Relaxed crystal structures

Cu2HgI4 (P-42m), relaxed in HSE06+D3:
{"group": "P-42m", "cell": {"a": 5.991, "c": 6.115}, "sites": [["Cu", "2e", 0.5, 0, 0], ["Hg", "1b", 0.5, 0.5, 0.5], ["I", "4n", 0.228, 0.228, 0.2449]]}

CuIn2Se3I (Cm), relaxed in HSE06+D3:
{"group": "Cm", "cell": {"a": 13.568, "b": 4.07, "c": 7.058, "beta": 100.16}, "sites": [["Cu", "2a", 0.25, 0, 0.75], ["In", "2a", 0.5142, 0, 0.482], ["In", "2a", 0.7563, 0, 0.2328], ["I", "2a", 0.4472, 0, 0.8213], ["Se", "2a", 0.7055, 0, 0.5709], ["Se", "2a", 0.9521, 0, 0.2639], ["Se", "2a", 0.1814, 0, 0.04]]}

CuAl2Te3I (Cm), relaxed in HSE06+D3:
{"group": "Cm", "cell": {"a": 13.734, "b": 4.139, "c": 7.315, "beta": 99.26}, "sites": [["Cu", "2a", 0.25, 0, 0.75], ["Al", "2a", 0.4996, 0, 0.4885], ["Al", "2a", 0.7466, 0, 0.2409], ["I", "2a", 0.4433, 0, 0.8015], ["Te", "2a", 0.6902, 0, 0.5626], ["Te", "2a", 0.9407, 0, 0.2772], ["Te", "2a", 0.1787, 0, 0.0505]]}

Cu2AlTeI3 (Cm), relaxed in HSE06+D3:
{"group": "Cm", "cell": {"a": 13.908, "b": 4.125, "c": 7.221, "beta": 99.58}, "sites": [["Al", "2a", 0.25, 0, 0.75], ["Cu", "2a", 0.4892, 0, 0.5099], ["Cu", "2a", 0.753, 0, 0.2586], ["I", "2a", 0.4328, 0, 0.8334], ["Te", "2a", 0.6775, 0, 0.5571], ["I", "2a", 0.9377, 0, 0.3034], ["I", "2a", 0.1745, 0, 0.0552]]}

CuAl2Te3Cl (Cm), relaxed in HSE06+D3:
{"group": "Cm", "cell": {"a": 13.323, "b": 4.133, "c": 7.235, "beta": 99.37}, "sites": [["Cu", "2a", 0.25, 0, 0.75], ["Al", "2a", 0.4854, 0, 0.5092], ["Al", "2a", 0.731, 0, 0.2366], ["Cl", "2a", 0.4324, 0, 0.7759], ["Te", "2a", 0.6823, 0, 0.568], ["Te", "2a", 0.9308, 0, 0.291], ["Te", "2a", 0.165, 0, 0.04]]}

Cu2WS4 (I-42m), relaxed in HSE06+D3:
{"group": "I-42m", "cell": {"a": 5.392, "c": 9.697}, "sites": [["W", "2a", 0, 0, 0], ["Cu", "4c", 0, 0.5, 0], ["S", "8i", 0.2364, 0.2364, 0.1328]]}

CuZn2TeI3 (Pmm2), relaxed in HSE06+D3:
{"group": "Pmm2", "cell": {"a": 4.222, "b": 8.4, "c": 5.998}, "sites": [["Cu", "1a", 0, 0, 0], ["Zn", "2h", 0.5, 0.242, 0.4826], ["Te", "1c", 0.5, 0, 0.2286], ["I", "1d", 0.5, 0.5, 0.2365], ["I", "2g", 0, 0.2612, 0.7556]]}

CuAlSiSe4 (P222), relaxed in HSE06+D3:
{"group": "P222", "cell": {"a": 5.065, "b": 5.343, "c": 5.622}, "sites": [["Al", "1b", 0.5, 0, 0], ["Si", "1c", 0, 0.5, 0], ["Cu", "1h", 0.5, 0.5, 0.5], ["Se", "4u", 0.2236, 0.2443, 0.2552]]}

CuSiBSe4 (I-4), relaxed in r2SCAN:
{"group": "I-4", "cell": {"a": 5.006, "c": 11.168}, "sites": [["Cu", "2a", 0, 0, 0], ["B", "2c", 0, 0.5, 0.25], ["Si", "2d", 0, 0.5, 0.75], ["Se", "8g", 0.2455, 0.284, 0.131]]}

CuAlSiSe4 (I-4), relaxed in HSE06+D3:
{"group": "I-4", "cell": {"a": 5.22, "c": 11.068}, "sites": [["Cu", "2a", 0, 0, 0], ["Al", "2c", 0, 0.5, 0.25], ["Si", "2d", 0, 0.5, 0.75], ["Se", "8g", 0.2796, 0.2589, 0.1208]]}
